Relaxed crystal structures

Sr6Ca2Co5Fe3O24 (P2), relaxed in r2SCAN:
{"group": "P2", "cell": {"a": 7.58, "b": 7.641, "c": 7.554, "beta": 90.02}, "sites": [["Sr", "2e", 0.2498, 0, 0.2526], ["Sr", "2e", 0.2501, 0, 0.7477], ["Sr", "2e", 0.2499, 0.4998, 0.2521], ["Ca", "2e", 0.2516, 0.5008, 0.7406], ["Co", "1a", 0, 0.2533, 0], ["Co", "1a", 0, 0.7482, 0], ["Co", "1b", 0, 0.2516, 0.5], ["Co", "1b", 0, 0.7486, 0.5], ["Co", "1c", 0.5, 0.2517, 0], ["Fe", "1c", 0.5, 0.7476, 0], ["Fe", "1d", 0.5, 0.2513, 0.5], ["Fe", "1d", 0.5, 0.7483, 0.5], ["O", "1a", 0, 0.5139, 0], ["O", "1a", 0, 0.9851, 0], ["O", "1b", 0, -0.001, 0.5], ["O", "1b", 0, 0.4996, 0.5], ["O", "1c", 0.5, -0.0003, 0], ["O", "1c", 0.5, 0.4994, 0], ["O", "1d", 0.5, 0.5003, 0.5], ["O", "1d", 0.5, 0.9994, 0.5], ["O", "2e", -0.0111, 0.2509, 0.7397], ["O", "2e", 0.019, 0.7443, 0.7391], ["O", "2e", 0.2425, 0.2549, 0.9857], ["O", "2e", 0.2572, 0.7481, 0.484], ["O", "2e", 0.2552, 0.2561, 0.5162], ["O", "2e", 0.2577, 0.7491, 1.0171], ["O", "2e", 0.5121, 0.2513, 0.7484], ["O", "2e", 0.4788, 0.7435, 0.7488]]}

Ba2NbVO6 (I4/mmm), relaxed in r2SCAN:
{"group": "I4/mmm", "cell": {"a": 5.738, "c": 8.032}, "sites": [["Ba", "4d", 0, 0.5, 0.25], ["Nb", "2a", 0, 0, 0], ["V", "2b", 0, 0, 0.5], ["O", "4e", 0, 0, 0.2504], ["O", "8h", 0.2472, 0.2472, 0]]}

RuTaO4 (Cmmm), relaxed in r2SCAN:
{"group": "Cmmm", "cell": {"a": 6.684, "b": 6.634, "c": 3.058}, "sites": [["Ru", "2a", 0, 0, 0], ["Ta", "2c", 0.5, 0, 0.5], ["O", "4g", 0.3081, 0, 0], ["O", "4j", 0, 0.2026, 0.5]]}

Ca3NiMnO6 (R-3c), relaxed in r2SCAN:
{"group": "R-3c", "cell": {"a": 9.087, "c": 10.518}, "sites": [["Ca", "18e", 0.3624, 0, 0.25], ["Ni", "6a", 0, 0, 0.25], ["Mn", "6b", 0, 0, 0], ["O", "36f", 0.0296, 0.1794, 0.3915]]}
